Relaxed structures from a DFT study of the As vacancy at the As core of the 30° Shockley partial in GaAs (F-43m)

They can include metastable forms and reference structures, such as a clean host or a free molecule. Learned potentials proposed many of the starting structures, and made any amorphous part.

The defect in the dipole's cell (As287Ga288, charge -3), relaxed in r2SCAN:
575
Lattice="21.4436 -19.6645 0.9696 20.3312 19.6645 -0.8532 0 0 16.0337" pbc="T T T"
As 12.502 9.434 -0.36
Ga 28.718 10.235 -0.285
As 17.183 6.127 -0.186
As 24.145 6.116 -0.152
Ga 19.5 6.934 -0.152
Ga 26.452 6.937 -0.204
As 19.482 9.389 -0.163
As 26.422 9.383 -0.21
Ga 14.832 10.231 -0.234
Ga 21.797 10.205 -0.157
As 14.858 12.69 -0.205
Ga 24.114 13.484 -0.15
Ga 17.223 3.668 -0.121
Ga 24.206 3.665 -0.098
As 21.803 12.656 -0.121
Ga 17.191 13.496 -0.132
As 24.144 15.927 -0.07
Ga 15.069 0.393 0.029
Ga 22.002 0.392 0.043
As 17.258 15.95 -0.047
Ga 19.597 16.778 -0.023
As 12.8 -0.435 0.06
Ga 26.85 -2.86 0.237
Ga 12.891 -2.878 0.271
As 29.291 -6.933 0.403
As 10.647 -3.811 0.42
As 31.639 -3.58 0.395
Ga 10.691 -6.217 0.459
Ga 31.619 -6.063 0.495
As 8.377 -7.006 0.591
Ga 6.091 -2.811 0.727
As 6.362 -0.376 0.652
Ga 34 -2.804 0.86
Ga 4.094 0.363 0.929
As 41.249 -0.425 1.089
Ga 38.96 0.409 1.157
As 4.305 2.841 1.209
Ga 6.705 3.627 1.214
As 34.167 -0.361 1.278
As 6.666 6.111 1.378
Ga 34.495 3.75 1.505
As 34.529 6.192 1.533
Ga 8.988 6.941 1.557
Ga 11.326 10.264 1.618
As 11.413 2.819 1.661
As 32.193 2.994 1.674
As 13.685 6.135 1.72
Ga 29.907 6.997 1.672
As 29.887 9.432 1.692
Ga 13.709 3.669 1.795
As 27.619 6.131 1.79
Ga 16.006 6.945 1.804
As 15.997 9.405 1.784
As 22.957 9.384 1.842
Ga 18.32 10.214 1.838
Ga 25.268 10.205 1.803
As 25.262 12.65 1.835
As 9.486 -0.546 1.856
As 18.414 2.851 1.905
As 25.375 2.851 1.91
Ga 20.725 3.662 1.917
Ga 27.674 3.677 1.85
As 20.671 6.116 1.86
Ga 22.983 6.933 1.852
As 18.338 12.67 1.875
Ga 20.659 13.489 1.892
Ga 23.034 16.776 1.95
As 23.204 -0.426 2.045
As 30.039 -0.406 1.954
Ga 25.506 0.399 2.008
As 20.711 15.943 1.979
As 16.218 -0.413 2.082
Ga 11.685 0.384 2.071
Ga 18.523 0.397 2.054
As 18.75 -16.79 2.209
Ga 21.074 -15.974 2.173
As 21.027 -3.691 2.187
Ga 16.358 -2.864 2.205
Ga 23.34 -2.878 2.191
As 21.123 -13.513 2.253
Ga 16.504 -12.668 2.312
Ga 23.454 -12.709 2.261
As 16.499 -10.217 2.332
As 23.457 -10.244 2.293
Ga 18.81 -9.408 2.291
Ga 25.783 -9.429 2.337
As 18.779 -6.955 2.271
As 25.765 -6.966 2.309
Ga 14.129 -6.139 2.344
Ga 21.092 -6.145 2.258
As 14.064 -3.691 2.281
As 28.044 -3.678 2.285
Ga 30.366 -2.819 2.321
Ga 28.088 -6.136 2.379
Ga 9.524 -2.92 2.409
Ga 32.171 0.653 2.375
As 30.45 -10.244 2.491
Ga 11.866 -9.417 2.457
As 11.835 -6.976 2.472
As 32.791 -6.923 2.537
Ga 7.231 -6.179 2.61
As 7.236 -3.749 2.657
Ga 35.133 -6.142 2.757
As 35.191 -3.685 2.843
Ga 7.411 0.378 2.761
Ga 37.552 -2.886 2.936
As 2.889 -0.427 2.937
Ga 0.604 0.408 3.017
As 37.8 -0.433 3.142
Ga 35.517 0.37 3.242
As 7.785 2.803 3.297
As 35.625 2.86 3.459
Ga 10.151 3.557 3.595
As 10.159 6.062 3.593
Ga 33.38 6.997 3.557
As 12.489 9.407 3.649
Ga 31.086 3.845 3.689
As 31.052 6.258 3.678
Ga 12.479 6.925 3.696
Ga 28.735 10.227 3.716
As 14.916 2.85 3.839
As 28.84 2.86 3.841
As 17.183 6.122 3.824
Ga 26.46 6.946 3.8
As 19.485 9.39 3.843
As 26.43 9.394 3.796
Ga 14.819 10.22 3.775
As 14.842 12.685 3.806
As 21.906 2.847 3.931
Ga 17.234 3.664 3.892
Ga 24.208 3.666 3.907
As 24.154 6.119 3.853
Ga 19.502 6.934 3.857
Ga 21.803 10.209 3.85
As 21.813 12.663 3.885
Ga 17.176 13.49 3.881
Ga 24.13 13.487 3.855
As 24.175 15.939 3.929
Ga 22.035 0.394 4.037
Ga 28.907 0.38 3.979
As 17.233 15.946 3.975
Ga 19.566 16.775 3.993
As 19.738 -0.422 4.051
As 26.619 -0.423 4.056
Ga 15.034 0.4 4.084
As 22.219 -16.792 4.171
Ga 17.593 -15.966 4.23
Ga 24.569 -15.985 4.163
As 17.55 -3.689 4.205
As 24.52 -3.698 4.22
Ga 19.853 -2.874 4.18
As 12.725 -0.432 4.184
As 17.647 -13.505 4.299
As 24.606 -13.519 4.272
Ga 19.964 -12.692 4.264
Ga 26.942 -12.709 4.33
As 19.967 -10.232 4.293
Ga 15.344 -9.405 4.348
Ga 22.288 -9.424 4.292
As 15.311 -6.958 4.332
As 22.26 -6.965 4.272
Ga 24.581 -6.154 4.298
Ga 17.615 -6.14 4.276
Ga 12.913 -2.878 4.295
Ga 26.837 -2.868 4.253
As 13.043 -10.233 4.428
As 26.956 -10.236 4.357
As 29.293 -6.927 4.412
As 31.656 -3.577 4.4
Ga 29.284 -9.403 4.464
Ga 10.664 -6.129 4.481
Ga 31.624 -6.06 4.501
As 10.614 -3.663 4.483
As 8.379 -6.997 4.596
Ga 6.168 -2.906 4.709
As 6.379 -0.446 4.845
Ga 34.04 -2.84 4.853
Ga 32.258 0.649 4.86
Ga 4.078 0.393 4.95
As 41.176 -0.424 5.115
Ga 38.889 0.412 5.196
As 4.258 2.858 5.215
As 34.385 -0.426 5.274
Ga 6.612 3.665 5.276
As 6.649 6.132 5.385
Ga 34.518 3.756 5.485
As 34.537 6.197 5.543
As 32.233 2.974 5.638
Ga 8.989 6.921 5.557
Ga 11.322 10.256 5.624
As 11.377 2.78 5.709
As 13.669 6.109 5.731
Ga 29.903 7.002 5.708
As 29.889 9.434 5.71
Ga 13.707 3.639 5.81
Ga 27.665 3.68 5.828
As 27.615 6.134 5.798
Ga 15.996 6.93 5.811
As 15.991 9.392 5.789
As 22.957 9.382 5.85
Ga 18.317 10.205 5.844
Ga 25.268 10.196 5.813
As 25.255 12.641 5.848
As 30.239 -0.349 5.947
As 18.429 2.852 5.913
As 25.369 2.851 5.918
Ga 20.737 3.665 5.925
As 20.676 6.118 5.867
Ga 22.987 6.932 5.857
As 18.337 12.662 5.878
Ga 20.66 13.484 5.897
Ga 18.578 0.401 6.04
Ga 25.467 0.397 6.045
As 20.713 15.938 5.975
Ga 23.035 16.772 5.951
As 16.292 -0.423 6.058
As 23.176 -0.429 6.072
As 18.733 -16.788 6.22
Ga 21.06 -15.969 6.184
As 21.021 -3.693 6.203
Ga 16.392 -2.875 6.207
Ga 23.334 -2.881 6.204
As 21.116 -13.509 6.263
Ga 16.511 -12.664 6.32
Ga 23.444 -12.697 6.274
As 16.5 -10.214 6.348
As 23.455 -10.235 6.302
Ga 18.812 -9.408 6.304
Ga 25.783 -9.421 6.349
As 18.776 -6.954 6.287
As 25.772 -6.956 6.319
Ga 14.151 -6.157 6.344
Ga 21.09 -6.147 6.271
As 14.104 -3.709 6.279
As 28.066 -3.656 6.29
Ga 30.394 -2.782 6.319
Ga 11.616 0.372 6.256
Ga 11.875 -9.44 6.438
As 11.857 -7.006 6.429
Ga 28.097 -6.119 6.387
As 30.447 -10.259 6.492
As 32.784 -6.928 6.546
Ga 7.229 -6.215 6.628
Ga 9.52 -3.016 6.61
As 7.219 -3.782 6.705
Ga 35.125 -6.145 6.776
As 35.172 -3.684 6.878
As 2.86 -0.427 6.928
Ga 7.341 0.42 6.948
Ga 37.527 -2.875 6.958
Ga 0.583 0.409 6.999
As 9.512 -0.626 7.24
As 37.722 -0.415 7.201
Ga 35.426 0.447 7.334
As 7.758 2.841 7.312
As 35.611 2.906 7.482
Ga 10.146 3.587 7.635
As 10.15 6.077 7.606
Ga 33.374 6.999 7.568
Ga 31.087 3.727 7.676
As 31.071 6.178 7.677
Ga 12.478 6.928 7.706
As 12.487 9.407 7.655
Ga 28.724 10.219 7.725
As 14.938 2.849 7.849
As 28.811 2.883 7.84
As 17.188 6.129 7.831
Ga 26.454 6.934 7.811
As 26.424 9.381 7.806
Ga 14.821 10.214 7.782
As 14.85 12.677 7.81
Ga 28.991 0.439 7.912
As 21.907 2.845 7.943
Ga 17.246 3.675 7.896
Ga 24.21 3.666 7.918
As 24.147 6.117 7.864
Ga 19.506 6.937 7.864
As 19.483 9.391 7.852
Ga 21.8 10.205 7.859
As 21.802 12.656 7.894
Ga 17.183 13.487 7.885
Ga 24.116 13.474 7.867
As 24.135 15.922 7.94
As 26.688 -0.411 8.033
As 17.248 15.943 7.97
Ga 19.583 16.775 7.999
As 19.71 -0.421 8.084
Ga 15.194 0.405 8.068
Ga 22.01 0.392 8.063
As 22.205 -16.793 8.18
Ga 17.598 -15.961 8.25
Ga 24.545 -15.977 8.197
As 17.54 -3.685 8.233
As 24.53 -3.692 8.228
Ga 19.846 -2.873 8.197
As 12.951 -0.456 8.155
As 17.648 -13.502 8.313
As 24.598 -13.515 8.281
Ga 19.966 -12.692 8.281
As 19.971 -10.233 8.305
Ga 22.292 -9.424 8.307
As 22.266 -6.964 8.283
Ga 24.588 -6.151 8.308
Ga 17.606 -6.138 8.293
Ga 12.972 -2.917 8.303
Ga 26.848 -2.859 8.254
Ga 26.935 -12.712 8.357
As 13.024 -10.218 8.448
As 26.953 -10.241 8.369
Ga 15.333 -9.404 8.364
As 15.298 -6.952 8.358
As 29.288 -6.933 8.419
As 31.638 -3.58 8.412
Ga 29.282 -9.41 8.469
Ga 10.727 -6.303 8.482
Ga 31.617 -6.064 8.511
As 10.746 -3.9 8.485
As 8.391 -7.021 8.605
Ga 6.106 -2.913 8.732
Ga 33.998 -2.803 8.877
As 6.152 -0.446 8.873
Ga 3.917 0.41 8.998
As 41.238 -0.428 9.132
Ga 38.952 0.408 9.185
As 4.241 2.86 9.235
As 34.168 -0.361 9.295
Ga 6.614 3.646 9.34
As 6.646 6.119 9.407
Ga 34.496 3.75 9.524
As 34.529 6.193 9.555
Ga 8.981 6.931 9.576
Ga 11.322 10.257 9.632
As 11.414 2.803 9.7
As 32.194 2.995 9.693
As 13.68 6.129 9.736
Ga 29.908 6.997 9.688
As 29.888 9.431 9.71
As 9.56 -0.631 9.767
Ga 13.722 3.666 9.811
As 27.62 6.131 9.807
Ga 16.005 6.941 9.82
As 15.994 9.401 9.8
Ga 25.267 10.199 9.82
As 18.425 2.853 9.924
As 25.376 2.852 9.927
Ga 20.734 3.664 9.934
Ga 27.674 3.677 9.867
As 20.674 6.117 9.876
Ga 22.985 6.932 9.869
As 22.957 9.382 9.858
Ga 18.319 10.211 9.854
As 25.26 12.642 9.85
As 18.335 12.667 9.89
Ga 20.658 13.486 9.911
As 30.039 -0.406 9.971
Ga 25.506 0.399 10.027
As 20.708 15.939 9.99
Ga 23.03 16.771 9.978
As 16.25 -0.41 10.138
As 23.206 -0.426 10.067
Ga 11.745 0.378 10.099
Ga 18.548 0.401 10.087
As 18.747 -16.791 10.232
Ga 21.071 -15.972 10.209
As 21.029 -3.692 10.21
Ga 16.373 -2.863 10.238
Ga 23.341 -2.878 10.211
As 21.121 -13.513 10.278
Ga 16.505 -12.668 10.332
Ga 23.451 -12.709 10.301
As 23.457 -10.245 10.318
Ga 18.812 -9.41 10.312
As 18.78 -6.956 10.294
As 25.765 -6.971 10.332
Ga 21.093 -6.146 10.278
As 14.077 -3.683 10.345
As 28.043 -3.679 10.301
Ga 30.365 -2.82 10.338
As 16.5 -10.218 10.355
Ga 25.784 -9.436 10.369
Ga 14.133 -6.137 10.374
Ga 28.087 -6.137 10.397
Ga 9.553 -3.015 10.424
Ga 32.171 0.654 10.392
As 30.444 -10.252 10.499
Ga 11.87 -9.427 10.485
As 11.844 -6.988 10.52
As 32.788 -6.928 10.551
Ga 7.235 -6.207 10.623
As 7.247 -3.782 10.674
Ga 35.131 -6.146 10.773
Ga 7.449 0.31 10.84
As 35.188 -3.688 10.859
Ga 37.549 -2.889 10.955
As 2.888 -0.44 11.033
Ga 0.604 0.403 11.069
As 37.795 -0.435 11.168
Ga 35.514 0.369 11.263
As 7.81 2.764 11.316
As 35.625 2.859 11.479
Ga 10.162 3.598 11.631
As 10.156 6.088 11.603
Ga 33.378 7 11.58
Ga 31.084 3.848 11.707
As 31.05 6.261 11.697
Ga 12.482 6.937 11.714
As 12.491 9.415 11.663
Ga 28.732 10.231 11.734
As 17.184 6.125 11.84
Ga 26.459 6.947 11.816
As 26.427 9.393 11.815
Ga 14.822 10.225 11.792
As 14.844 12.689 11.822
As 14.917 2.862 11.857
As 28.839 2.861 11.859
Ga 17.235 3.666 11.904
Ga 24.208 3.666 11.926
As 24.153 6.118 11.871
Ga 19.502 6.934 11.872
As 19.484 9.389 11.859
Ga 21.8 10.206 11.866
As 21.812 12.658 11.899
Ga 17.179 13.491 11.899
Ga 24.128 13.485 11.874
As 24.182 15.928 11.934
Ga 28.907 0.381 11.996
As 21.906 2.847 11.951
As 17.237 15.946 11.991
Ga 19.573 16.772 12.013
As 19.741 -0.422 12.086
As 26.62 -0.423 12.074
Ga 14.988 0.41 12.106
Ga 22.037 0.395 12.061
As 22.224 -16.796 12.204
Ga 24.579 -15.999 12.248
As 17.552 -3.688 12.238
As 24.521 -3.698 12.239
Ga 19.854 -2.874 12.203
Ga 17.593 -15.967 12.253
As 17.647 -13.506 12.319
As 24.612 -13.531 12.307
Ga 19.964 -12.693 12.29
As 19.968 -10.234 12.314
Ga 22.289 -9.425 12.317
As 22.262 -6.966 12.293
Ga 24.582 -6.154 12.317
Ga 17.614 -6.139 12.298
Ga 26.838 -2.868 12.271
Ga 12.859 -2.832 12.329
As 12.656 -0.376 12.259
Ga 26.956 -12.741 12.4
As 26.961 -10.259 12.387
Ga 15.342 -9.402 12.37
As 15.31 -6.955 12.361
As 29.293 -6.932 12.426
As 31.654 -3.579 12.416
As 13.041 -10.23 12.459
Ga 29.284 -9.41 12.482
Ga 10.644 -6.093 12.508
Ga 31.623 -6.063 12.517
As 8.371 -6.997 12.622
As 10.564 -3.626 12.556
Ga 6.163 -2.859 12.705
Ga 34.039 -2.842 12.87
Ga 32.255 0.649 12.877
As 6.633 -0.489 13
Ga 4.295 0.326 12.985
As 41.174 -0.43 13.151
Ga 38.89 0.411 13.221
As 4.336 2.813 13.247
As 34.38 -0.428 13.292
Ga 6.735 3.524 13.433
As 6.686 6.047 13.427
Ga 34.515 3.755 13.503
As 34.536 6.196 13.562
Ga 8.99 6.928 13.586
Ga 11.324 10.262 13.641
As 11.396 2.903 13.711
As 32.231 2.975 13.655
As 13.689 6.151 13.747
Ga 29.9 7.01 13.727
As 29.883 9.443 13.731
Ga 13.712 3.689 13.817
Ga 27.665 3.683 13.845
As 27.614 6.137 13.816
Ga 16.009 6.954 13.827
As 16.002 9.411 13.806
Ga 25.251 10.182 13.831
As 18.417 2.851 13.931
As 25.368 2.852 13.936
Ga 20.727 3.66 13.943
As 20.668 6.112 13.884
Ga 22.978 6.923 13.875
As 22.944 9.369 13.867
Ga 18.325 10.216 13.861
As 25.232 12.616 13.867
As 18.345 12.67 13.895
Ga 20.667 13.489 13.913
As 30.238 -0.35 13.964
As 20.73 15.94 13.99
Ga 23.057 16.776 13.965
As 16.248 -0.418 14.08
As 23.179 -0.428 14.092
Ga 18.544 0.399 14.06
Ga 25.469 0.399 14.064
As 18.736 -16.789 14.241
Ga 21.066 -15.974 14.215
As 21.024 -3.692 14.223
Ga 16.36 -2.869 14.224
Ga 23.335 -2.879 14.222
Ga 11.27 0.484 14.233
As 21.119 -13.513 14.285
Ga 16.509 -12.664 14.338
Ga 23.45 -12.705 14.306
As 23.459 -10.24 14.323
Ga 18.811 -9.407 14.322
As 18.777 -6.954 14.306
As 25.774 -6.959 14.335
Ga 21.09 -6.146 14.289
As 14.068 -3.688 14.3
As 28.068 -3.659 14.306
Ga 30.395 -2.783 14.336
As 16.5 -10.215 14.366
Ga 25.787 -9.424 14.37
Ga 14.13 -6.135 14.36
Ga 28.1 -6.123 14.403
As 30.45 -10.254 14.508
Ga 11.863 -9.415 14.461
As 11.836 -6.976 14.457
As 32.786 -6.924 14.562
Ga 7.195 -6.221 14.65
Ga 9.318 -2.813 14.628
As 7.124 -3.825 14.726
Ga 35.128 -6.142 14.793
As 35.175 -3.682 14.895
As 2.929 -0.433 14.923
Ga 37.531 -2.876 14.975
Ga 0.645 0.403 15.004
As 37.716 -0.416 15.218
Ga 9.187 -0.442 15.317
Ga 35.422 0.446 15.35
As 7.917 2.565 15.4
As 35.609 2.904 15.497
Ga 10.097 3.664 15.632
As 10.181 6.136 15.629
Ga 33.37 7.003 15.583
Ga 31.085 3.729 15.692
As 31.069 6.18 15.693
Ga 12.497 6.962 15.724
Ga 28.992 0.44 15.929
As 14.913 2.852 15.859
As 28.811 2.884 15.856
As 26.691 -0.411 16.05
As 21.901 2.845 15.96
As 19.699 -0.42 16.094
As 22.235 -16.798 16.194
Ga 24.593 -16.014 16.212
As 17.532 -3.683 16.24
As 24.531 -3.691 16.243
Ga 19.837 -2.872 16.209
Ga 17.595 -15.962 16.265
As 17.647 -13.502 16.328
As 24.62 -13.538 16.295
Ga 19.964 -12.692 16.296
As 19.972 -10.232 16.32
Ga 22.292 -9.421 16.321
As 22.267 -6.963 16.298
Ga 17.6 -6.136 16.305
Ga 24.588 -6.148 16.322
Ga 26.96 -12.728 16.363
As 26.96 -10.25 16.382
Ga 15.33 -9.4 16.376
As 15.293 -6.95 16.363
As 13.02 -10.213 16.459
Ga 29.285 -9.412 16.487
